Relaxed structures: amorphous Al50Si50 oxynitride with 7% N

A learned potential made each cell by melting and quenching, and DFT then relaxed it at 0 K.

A cell of the glass, with its volume free (Al18N4O57Si18), relaxed in r2SCAN+rVV10:
97
Lattice="10.6791 0 0 0 10.6791 0 0 0 10.6791" pbc="T T T"
O 7.155 3.777 0.014
Si 1.905 0.416 0.07
Si 8.094 2.523 0.11
O 0.314 0.573 0.277
O 7.29 1.155 0.445
O 5.199 10.251 0.419
Si 3.728 2.841 0.575
O 2.506 1.814 0.686
O 2.672 6.959 0.907
O 2.431 9.855 0.95
O 5.767 6.018 1.083
Al 3.482 8.516 1.15
Si 5.919 0.77 1.229
O 7.117 8.189 1.247
O 5.008 2.1 1.272
O 9.301 2.657 1.261
O 3.504 4.255 1.312
N 0.888 5.03 1.262
Al 8.722 9.005 1.582
Al 10.201 1.079 1.709
Si 2.461 5.49 1.656
Al 10.412 3.911 2.01
Si 5.974 7.193 2.152
O 9.114 10.525 2.161
O 4.712 8.16 2.314
O 6.31 0.113 2.652
O 9.288 7.683 2.658
O 0.579 2.321 2.751
O 2.859 5.789 3.235
O 9.566 4.742 3.343
O 0.636 9.551 3.432
Al 8.521 6.198 3.564
N 6.792 6.79 3.595
Si 10.441 8.255 3.698
O 0.63 6.939 3.824
O 4.016 0.137 3.892
Si 5.581 10.491 4.069
Si 1.345 2.352 4.21
O 2.773 3.009 4.528
Si 2.02 6.381 4.472
O 5.808 9.033 4.731
O 1.477 0.861 4.862
O 9.593 8.759 5.017
O 9.565 0.652 5.072
O 6.134 0.972 5.073
O 0.071 3.04 5.078
Si 6.249 7.493 5.116
Al 0.209 10.201 5.054
Al 10.382 4.849 5.18
O 2.751 7.601 5.23
Al 3.145 0.47 5.299
O 8.103 2.824 5.333
O 9.062 6.1 5.266
O 1.384 5.247 5.418
Si 9.503 2.094 5.676
O 5.273 6.439 5.871
Si 6.745 2.129 5.998
Al 3.799 3.201 5.988
O 5.622 3.357 6.056
O 7.426 7.736 6.231
O 0.961 9.262 6.329
Si 2.381 8.534 6.514
O 3.35 9.88 6.495
Al 8.843 8.675 6.635
O 3.468 1.62 6.658
O 9.741 4.627 6.946
Si 8.653 5.952 6.89
Al 5.591 5.161 7.031
O 3.777 4.441 7.218
O 9.896 2.022 7.264
O 7.322 5.201 7.324
O 7.263 1.448 7.351
O 9.407 7.205 7.66
Al 3.44 0.361 7.929
O 2.624 7.829 7.882
N 9.259 9.786 8.016
Al 8.717 0.816 8.135
Al 9.7 3.477 8.341
O 4.95 10.537 8.522
Si 3.682 4.573 8.888
O 5.232 5.268 8.928
Al 10.039 8.377 8.991
O 2.253 0.322 9.162
O 8.827 2.182 9.364
N 2.417 5.437 9.415
O 6.521 8.696 9.376
Al 2.515 7.269 9.512
O 3.96 3.128 9.642
O 10.165 4.481 9.594
O 0.655 7.388 9.717
Si 5.13 9.474 9.669
O 7.681 6.371 9.906
O 3.985 8.351 10.041
Al 0.728 5.511 10.148
Al 6.395 5.267 10.318
Si 7.51 7.873 10.311
O 9 8.568 10.51

A cell of the glass, with its volume free (Al18N4O57Si18), relaxed in r2SCAN+rVV10:
97
Lattice="10.6406 0 0 0 10.6406 0 0 0 10.6406" pbc="T T T"
Si 4.25 4.65 0.076
Si 7.196 4.069 0.2
O 10.442 7.992 0.171
Si 6.915 8.796 0.249
O 0.637 10.534 0.341
O 5.562 8.007 0.577
Si 1.691 1.113 0.737
O 1.224 2.692 0.707
O 8.226 5.157 0.735
O 4.912 10.582 0.741
Al 2.384 6.758 0.77
O 1.012 5.575 0.995
N 4.008 6.026 1.049
O 4.128 3.374 1.088
Si 0.645 9.076 1.159
O 2.078 8.383 1.264
O 6.726 3.165 1.498
O 7.689 9.043 1.632
Si 5.114 7.063 1.848
Al 0.829 3.979 1.864
O 2.433 0.633 2.05
Al 4.103 0.28 2.192
Si 5.255 3.178 2.226
O 9.877 3.681 2.332
Al 8.753 4.928 2.424
O 10.521 9.227 2.519
N 6.469 6.561 2.802
Al 7.952 7.768 2.818
O 4.82 1.775 2.905
O 9.3 6.557 2.899
O 4.27 8 2.919
O 1.898 3.905 3.228
O 5.241 4.261 3.412
O 4.37 10.324 3.889
O 7.836 4.605 4.002
Si 6.333 5.326 4.011
Al 10.173 9.362 4.179
Si 4.424 8.739 4.347
O 2.25 6.229 4.398
Si 1.607 4.745 4.544
N 8.556 8.446 4.45
Al 4.49 1.354 4.623
Al 9.727 6.791 4.641
O 10.423 0.292 4.728
O 10.623 4.999 4.815
O 0.463 7.971 5.017
O 5.843 8.531 5.074
O 7.321 0.052 5.168
O 3.153 8.476 5.311
O 5.797 2.098 5.401
O 3.017 1.508 5.46
N 8.639 2.385 5.486
Al 9.041 4.23 5.503
O 5.895 5.655 5.527
Si 1.962 7.389 5.505
Si 7.344 9.083 5.463
Si 9.927 1.328 5.817
Si 7.22 1.539 5.81
O 2.312 4.072 5.864
O 8.778 6.09 5.902
O 0.533 2.286 6.207
Si 2.127 2.524 6.3
O 1.837 6.751 6.965
O 7.587 8.944 7.054
O 9.509 0.432 7.176
Si 5.798 5.419 7.171
O 5.93 3.824 7.426
O 9.16 4.22 7.413
O 7.13 1.243 7.529
Al 8.65 5.93 7.606
O 4.422 6.04 7.703
O 2.517 2.328 7.877
O 7.011 6.122 7.962
O 1.527 10.271 8.037
Al 7.968 10.309 8.031
Al 2.832 6.087 8.243
Al 0.026 0.218 8.546
Al 2.868 0.582 8.455
Al 6.536 2.663 8.492
O 4.415 10.498 8.647
Al 9.658 3.322 8.828
O 9.789 6.74 8.798
O 0.007 1.903 9.082
O 9.393 9.628 9.059
O 0.416 4.331 9.305
Al 1.755 3.008 9.505
O 7.959 3.237 9.583
O 3.092 4.398 9.556
O 1.982 6.763 9.626
Si 9.342 8.105 9.637
O 5.655 1.884 9.733
O 6.79 10.073 9.749
Si 5.332 0.33 9.881
O 2.607 1.345 10.046
Al 0.427 5.966 9.961
O 7.84 7.795 10.012
O 5.81 4.628 10.178

A cell of the glass, with its volume free (Al18N4O57Si18), relaxed in r2SCAN+rVV10:
97
Lattice="10.6142 0 0 0 10.6142 0 0 0 10.6142" pbc="T T T"
Al 4.973 2.893 0.063
O 2.947 6.515 0.134
O 9.458 3.133 0.439
O 8.431 5.385 0.443
O 7.091 7.676 0.405
Al 2.93 9.27 0.362
O 1.256 8.335 0.457
O 3.787 4.167 0.613
Si 7.912 3.91 0.688
O 4.584 10.026 0.765
Al 8.841 7.011 0.859
O 7.425 0.145 1.023
O 2.317 0.188 1.096
O 9.48 8.922 1.3
O 4.156 2.068 1.444
Si 3.515 6.52 1.715
Al 8.988 10.523 1.74
Si 3.946 0.492 1.764
O 10.399 0.85 1.837
O 5.177 6.425 1.807
Si 0.306 8.319 1.768
Al 10.366 2.631 1.908
Si 6.435 7.418 1.929
O 1.537 2.665 1.986
O 10.316 6.805 2.021
O 3.29 8.143 2.004
O 7.546 3.657 2.223
Al 3.105 3.521 2.255
Si 6.663 10.333 2.376
O 7.862 6.954 2.515
Al 1.467 0.8 2.606
O 6.07 8.833 2.593
N 2.749 5.395 2.768
O 5.565 0.776 2.873
O 0.989 9.022 3.076
O 3.185 0.077 3.243
O 8.064 10.382 3.337
N 9.628 2.993 3.565
Al 3.141 8.945 3.608
Al 9.239 6.579 3.693
Si 8.095 3.755 3.761
O 3.874 2.97 3.88
Al 5.379 2 4.229
O 1.042 1.331 4.251
O 8.43 5.221 4.339
Si 1.871 5.659 4.25
O 0.373 6.333 4.418
O 2.524 7.449 4.421
O 1.473 3.921 4.472
O 9.402 8.187 4.487
Si 0.286 2.705 4.632
N 6.674 3.269 4.594
Al 0.616 8.117 4.671
O 4.441 8.778 4.906
Al 8.415 9.61 4.94
O 5.436 5.922 5.123
Al 3.1 3.616 5.357
Al 4.077 6.998 5.407
O 5.106 0.808 5.46
Si 6.081 4.497 5.627
O 6.862 9.373 5.639
N 2.756 5.477 5.805
Si 5.359 9.89 5.808
O 1.177 9.136 5.921
O 9.495 10.496 5.947
O 10.598 2.773 6.237
O 4.751 3.693 6.328
O 2.542 2.669 6.819
O 7.165 4.752 6.783
Si 0.162 10.038 6.796
O 3.749 7.312 7.244
O 4.779 9.678 7.318
Si 1.012 2.237 7.376
Si 2.638 6.029 7.408
O 8.986 6.739 7.374
O 0.957 0.643 7.49
Al 3.952 3.197 7.814
Si 8.081 5.443 7.882
O 10.293 9.074 8.03
O 1.435 6.661 8.232
Si 4.098 8.623 8.291
O 3.263 4.828 8.415
Si 9.26 7.949 8.435
O 9.056 4.4 8.574
O 0.832 2.925 8.806
O 7.804 8.607 8.768
O 6.959 6.121 8.885
O 4.399 2.357 9.168
O 2.896 9.049 9.224
O 5.192 8.002 9.3
Si 6.712 7.611 9.417
Al 10.314 3.952 9.635
Al 1.026 6.914 9.937
O 9.823 7.266 9.851
Al 2.68 4.874 10.123
O 0.916 5.098 10.293
O 6.642 3.35 10.513

A cell of the glass, with its volume free (Al18N4O57Si18), relaxed in r2SCAN+rVV10:
97
Lattice="10.4446 0 0 0 10.4446 0 0 0 10.4446" pbc="T T T"
O 9.108 3.662 0.012
O 3.765 2.93 0.221
Al 8.958 5.376 0.175
O 5.29 5.429 0.412
Al 1.571 5.539 0.371
Al 6.067 9.463 0.445
O 2.695 6.845 0.503
O 6.045 7.662 0.561
O 7.819 9.658 0.614
Al 5.249 3.611 0.714
Al 1.358 0.187 0.779
Si 2.377 2.744 1.031
O 0.301 8.839 1.042
Al 8.677 0.636 1.19
O 1.748 4.188 1.448
O 2.806 9.401 1.474
O 10.316 0.777 1.63
O 8.371 5.807 1.727
Si 5.386 6.569 1.663
Si 2.799 7.775 1.788
O 5.316 10.279 1.773
N 2.33 1.363 2.086
O 5.239 3.47 2.42
O 4.241 7.39 2.42
Al 3.704 0.144 2.633
O 7.728 1.249 2.613
Si 0.305 8.526 2.638
O 6.114 5.853 2.862
N 1.546 7.375 2.862
Si 7.657 5.418 3.107
Al 6.299 0.328 3.233
Al 0.787 1.183 3.214
O 9.322 8.189 3.278
O 7.893 3.849 3.421
O 0.848 9.816 3.558
O 4.862 1.276 3.675
O 9.936 2.197 3.76
Si 8.361 2.362 3.793
Si 4.695 2.901 3.788
O 3.119 3.195 4.043
O 6.27 9.316 4.137
O 3.611 9.57 4.29
O 7.946 6.328 4.412
Si 1.58 6.799 4.489
O 0.037 6.289 4.646
O 2.618 5.597 4.703
Si 9.192 7.295 4.67
O 1.646 1.072 5.024
O 7.592 1.788 5.095
O 5.469 3.428 5.098
Al 1.906 9.685 5.098
Si 2.508 4.091 5.244
Si 5.044 9.034 5.161
O 1.873 8.008 5.477
N 0.939 3.613 5.694
O 5.05 7.462 5.665
O 9.179 8.276 5.925
Si 0.858 1.979 6.14
O 9.846 1.482 6.449
O 5.17 9.983 6.425
O 8.889 4.979 6.52
O 3.403 3.803 6.598
Al 8.162 1.633 6.742
Si 5.028 3.522 6.677
Si 10.431 4.604 6.765
O 0.938 5.888 7.005
O 0.98 9.853 6.968
Si 5.044 6.582 7.052
N 5.804 4.985 7.218
Al 9.608 9.382 7.156
O 8.142 0.026 7.469
O 5.309 2.127 7.466
O 3.496 6.414 7.483
O 1.678 1.759 7.648
Al 7.594 4.77 7.64
Al 5.031 0.401 7.897
O 7.859 2.956 8.028
O 10.424 3.73 8.126
Si 2.041 6.29 8.103
Si 1.851 0.122 8.192
O 5.771 7.395 8.26
O 3.408 10.441 8.386
Al 1.44 3.193 8.832
O 1.521 7.64 8.762
O 9.31 8.809 8.869
O 2.063 4.926 9.164
Al 7.965 10.052 9.196
O 6.105 10.169 9.249
O 7.745 5.654 9.267
O 1.089 10.135 9.549
Al 6.197 6.45 9.615
Si 8.032 2.763 9.692
Al 0.238 8.124 9.827
O 8.547 1.221 9.918
O 1.416 2.183 10.248
O 6.584 2.943 10.33
O 10.428 6.325 10.431
